Relaxed structures from a DFT study of MoO2I adsorbed on Si-terminated hexagonal MoSi2(10-11)

They can include metastable forms and reference structures, such as a clean host or a free molecule. Learned potentials proposed many of the starting structures, and made any amorphous part.

A slab (IMo19O2Si42), relaxed in rev-vdW-DF2 with the first 27 atoms held:
64
Lattice="10.3614 0 0 -1.1248 10.3002 0 0 0 22.5" pbc="T T F"
Si 4.466 0.665 6
Si 9.451 2.389 6.018
Si 7.545 4.098 6
Si 2.169 5.822 6.018
Si 0.262 7.532 6
Si 5.248 9.255 6.018
Si 1.502 1.751 6.596
Si 4.58 5.184 6.596
Si 7.659 8.617 6.596
Si 7.383 1.099 7.139
Mo 5.476 2.832 7.148
Si 0.1 4.532 7.139
Mo 8.555 6.265 7.148
Si 3.179 7.965 7.139
Mo 1.273 9.699 7.148
Mo 9.818 0.487 7.717
Mo 2.536 3.92 7.717
Mo 5.614 7.354 7.717
Si 3.408 1.566 8.296
Mo 8.417 3.292 8.287
Si 6.487 4.999 8.296
Mo 1.134 6.726 8.287
Si -0.796 8.433 8.296
Mo 4.213 10.159 8.287
Si 0.491 2.657 8.839
Si 3.57 6.09 8.839
Si 6.649 9.524 8.839
Si 1.381 0.364 9.39
Si 6.362 2.098 9.425
Si 4.468 3.804 9.371
Si 9.44 5.525 9.422
Si 7.545 7.239 9.373
Si 2.155 8.998 9.422
Si 8.778 1.487 10.081
Si 1.49 4.918 10.101
Si 4.546 8.346 10.06
Mo 2.343 2.539 10.476
Mo 5.39 5.993 10.506
Mo 8.534 9.419 10.497
Si 4.279 0.831 10.598
Si 7.343 4.265 10.572
Si 0.038 7.648 10.579
Mo 2.511 7.103 11.08
Mo 6.743 0.187 11.156
Mo 9.793 3.64 11.215
Mo 5.251 3.042 11.604
Mo 8.294 6.476 11.615
Mo 1.097 9.917 11.691
Si 0.312 1.286 11.801
Si 3.363 4.705 11.843
Si 6.355 8.101 11.844
Si 7.653 2.436 12.238
Si 3.59 9.304 12.242
Si 0.336 5.834 12.334
Si 8.755 0.079 12.836
Si 3.227 1.765 12.841
Si 1.501 3.428 12.83
Si 6.308 5.121 12.821
Si 4.455 6.812 12.925
Si 8.935 8.448 12.95
O 0.164 8.951 13.41
Mo 1.959 8.114 13.64
O 1.01 6.427 13.749
I 3.117 9.246 15.728

A slab (IMo19O2Si42), relaxed in rev-vdW-DF2 with the first 27 atoms held:
64
Lattice="10.3614 0 0 -1.1248 10.3002 0 0 0 22.5" pbc="T T F"
Si 4.466 0.665 6
Si 9.451 2.389 6.018
Si 7.545 4.098 6
Si 2.169 5.822 6.018
Si 0.262 7.532 6
Si 5.248 9.255 6.018
Si 1.502 1.751 6.596
Si 4.58 5.184 6.596
Si 7.659 8.617 6.596
Si 7.383 1.099 7.139
Mo 5.476 2.832 7.148
Si 0.1 4.532 7.139
Mo 8.555 6.265 7.148
Si 3.179 7.965 7.139
Mo 1.273 9.699 7.148
Mo 9.818 0.487 7.717
Mo 2.536 3.92 7.717
Mo 5.614 7.354 7.717
Si 3.408 1.566 8.296
Mo 8.417 3.292 8.287
Si 6.487 4.999 8.296
Mo 1.134 6.726 8.287
Si -0.796 8.433 8.296
Mo 4.213 10.159 8.287
Si 0.491 2.657 8.839
Si 3.57 6.09 8.839
Si 6.649 9.524 8.839
Si 1.391 0.37 9.364
Si 6.36 2.091 9.424
Si 4.463 3.809 9.372
Si 9.448 5.552 9.44
Si 7.544 7.232 9.385
Si 2.17 8.973 9.424
Si 8.779 1.468 10.084
Si 1.484 4.901 10.098
Si 4.586 8.351 10.069
Mo 2.337 2.528 10.477
Mo 5.465 5.994 10.494
Mo 8.513 9.405 10.47
Si 4.274 0.833 10.573
Si 7.31 4.227 10.552
Si 0.082 7.705 10.561
Mo 6.729 0.193 11.197
Mo 9.712 3.654 11.236
Mo 2.541 7.073 11.159
Mo 5.201 3.044 11.6
Mo 1.068 9.913 11.598
Mo 8.387 6.526 11.686
Si 0.343 1.306 11.846
Si 6.459 8.152 11.81
Si 3.224 4.648 11.932
Si 3.475 9.328 12.236
Si 7.55 2.388 12.357
Si 0.535 6.148 12.39
Si 8.827 0.044 12.802
Si 4.55 6.911 12.835
Si 9.407 8.665 12.817
Si 3.212 1.698 12.872
Si 5.934 5.004 12.913
Si 1.637 3.458 13.264
O 7.535 5.447 13.348
Mo 9.398 4.562 13.469
O 0.588 3.816 14.482
I 7.904 2.644 15.055

A slab (IMo19O2Si42), relaxed in rev-vdW-DF2 with the first 27 atoms held:
64
Lattice="10.3614 0 0 -1.1248 10.3002 0 0 0 22.5" pbc="T T F"
Si 4.466 0.665 6
Si 9.451 2.389 6.018
Si 7.545 4.098 6
Si 2.169 5.822 6.018
Si 0.262 7.532 6
Si 5.248 9.255 6.018
Si 1.502 1.751 6.596
Si 4.58 5.184 6.596
Si 7.659 8.617 6.596
Si 7.383 1.099 7.139
Mo 5.476 2.832 7.148
Si 0.1 4.532 7.139
Mo 8.555 6.265 7.148
Si 3.179 7.965 7.139
Mo 1.273 9.699 7.148
Mo 9.818 0.487 7.717
Mo 2.536 3.92 7.717
Mo 5.614 7.354 7.717
Si 3.408 1.566 8.296
Mo 8.417 3.292 8.287
Si 6.487 4.999 8.296
Mo 1.134 6.726 8.287
Si -0.796 8.433 8.296
Mo 4.213 10.159 8.287
Si 0.491 2.657 8.839
Si 3.57 6.09 8.839
Si 6.649 9.524 8.839
Si 1.374 0.373 9.39
Si 6.371 2.121 9.413
Si 4.468 3.803 9.38
Si 9.456 5.508 9.407
Si 7.554 7.227 9.386
Si 2.148 8.981 9.411
Si 1.489 4.891 10.042
Si 4.52 8.349 10.036
Si 8.775 1.455 10.076
Mo 2.356 2.555 10.478
Mo 5.444 6.011 10.495
Si 0.079 7.644 10.519
Si 4.258 0.839 10.575
Si 7.365 4.264 10.579
Mo 8.467 9.339 10.621
Mo 6.654 0.243 11.103
Mo 2.5 7.045 11.128
Mo 9.801 3.579 11.172
Mo 5.26 3.087 11.636
Mo 8.399 6.43 11.63
Mo 1.091 9.894 11.603
Si 6.374 8.164 11.721
Si 3.294 4.685 11.841
Si 0.299 1.2 11.929
Si 0.442 5.757 12.209
Si 3.505 9.264 12.234
Si 7.649 2.436 12.253
Si 8.574 0.178 12.804
Si 3.22 1.725 12.835
Si -0.496 8.401 12.849
Si 1.449 3.392 12.864
Si 5.903 5.115 12.938
Si 4.425 6.941 12.851
O 7.362 5.86 13.417
Mo 7.766 7.88 13.847
O 7.235 9.691 14.261
I 8.042 7.119 16.37

A slab (IMo19O2Si42), relaxed in rev-vdW-DF2 with the first 27 atoms held:
64
Lattice="10.3614 0 0 -1.1248 10.3002 0 0 0 22.5" pbc="T T F"
Si 4.466 0.665 6
Si 9.451 2.389 6.018
Si 7.545 4.098 6
Si 2.169 5.822 6.018
Si 0.262 7.532 6
Si 5.248 9.255 6.018
Si 1.502 1.751 6.596
Si 4.58 5.184 6.596
Si 7.659 8.617 6.596
Si 7.383 1.099 7.139
Mo 5.476 2.832 7.148
Si 0.1 4.532 7.139
Mo 8.555 6.265 7.148
Si 3.179 7.965 7.139
Mo 1.273 9.699 7.148
Mo 9.818 0.487 7.717
Mo 2.536 3.92 7.717
Mo 5.614 7.354 7.717
Si 3.408 1.566 8.296
Mo 8.417 3.292 8.287
Si 6.487 4.999 8.296
Mo 1.134 6.726 8.287
Si -0.796 8.433 8.296
Mo 4.213 10.159 8.287
Si 0.491 2.657 8.839
Si 3.57 6.09 8.839
Si 6.649 9.524 8.839
Si 1.389 0.369 9.379
Si 6.357 2.085 9.408
Si 4.461 3.809 9.371
Si 9.441 5.545 9.448
Si 7.54 7.232 9.386
Si 2.168 8.974 9.415
Si 8.78 1.473 10.115
Si 1.469 4.903 10.067
Si 4.583 8.348 10.069
Mo 2.306 2.563 10.519
Si 7.304 4.227 10.536
Mo 5.461 5.991 10.498
Mo 8.514 9.395 10.472
Si 4.268 0.828 10.573
Si 0.076 7.7 10.563
Mo 2.541 7.059 11.133
Mo 6.73 0.187 11.203
Mo 9.762 3.623 11.207
Mo 5.209 3.05 11.613
Mo 1.077 9.887 11.605
Mo 8.385 6.49 11.703
Si 6.472 8.137 11.812
Si 0.356 1.245 11.894
Si 3.267 4.677 11.857
Si 3.48 9.295 12.234
Si 7.444 2.322 12.293
Si 0.576 6.001 12.265
Si 8.831 0.011 12.835
Si 3.209 1.677 12.839
Si 4.556 6.936 12.848
Si 9.414 8.641 12.829
Si 5.909 5.019 12.938
Si 1.468 3.427 12.994
O 8.699 3.096 13.088
O 7.492 5.481 13.422
Mo 9.412 4.86 13.65
I 0.033 5.914 15.85

A slab (IMo19O2Si42), relaxed in rev-vdW-DF2 with the first 27 atoms held:
64
Lattice="10.3614 0 0 -1.1248 10.3002 0 0 0 22.5" pbc="T T F"
Si 4.466 0.665 6
Si 9.451 2.389 6.018
Si 7.545 4.098 6
Si 2.169 5.822 6.018
Si 0.262 7.532 6
Si 5.248 9.255 6.018
Si 1.502 1.751 6.596
Si 4.58 5.184 6.596
Si 7.659 8.617 6.596
Si 7.383 1.099 7.139
Mo 5.476 2.832 7.148
Si 0.1 4.532 7.139
Mo 8.555 6.265 7.148
Si 3.179 7.965 7.139
Mo 1.273 9.699 7.148
Mo 9.818 0.487 7.717
Mo 2.536 3.92 7.717
Mo 5.614 7.354 7.717
Si 3.408 1.566 8.296
Mo 8.417 3.292 8.287
Si 6.487 4.999 8.296
Mo 1.134 6.726 8.287
Si -0.796 8.433 8.296
Mo 4.213 10.159 8.287
Si 0.491 2.657 8.839
Si 3.57 6.09 8.839
Si 6.649 9.524 8.839
Si 1.382 0.365 9.386
Si 6.371 2.107 9.415
Si 4.468 3.803 9.379
Si 9.436 5.519 9.408
Si 7.54 7.242 9.371
Si 2.159 8.978 9.448
Si 8.787 1.482 10.069
Si 1.497 4.907 10.115
Si 4.548 8.337 10.067
Mo 2.356 2.528 10.472
Mo 5.384 5.996 10.519
Si 0.022 7.661 10.536
Mo 8.54 9.425 10.498
Si 4.279 0.833 10.564
Si 7.346 4.261 10.573
Mo 6.745 0.192 11.133
Mo 9.808 3.621 11.203
Mo 2.479 7.057 11.208
Mo 5.28 3.02 11.605
Mo 8.287 6.484 11.613
Mo 1.102 9.924 11.704
Si 0.314 1.271 11.812
Si 3.434 4.679 11.894
Si 6.345 8.111 11.857
Si 7.683 2.429 12.234
Si 0.161 5.756 12.292
Si 3.654 9.434 12.266
Si 8.759 0.07 12.847
Si 3.256 1.774 12.829
Si 1.549 3.445 12.835
Si 6.288 5.111 12.84
Si 8.985 8.452 12.939
Si 4.547 6.86 12.994
O 1.416 6.53 13.088
O 0.208 8.915 13.421
Mo 2.128 8.294 13.651
I 3.112 9.343 15.853
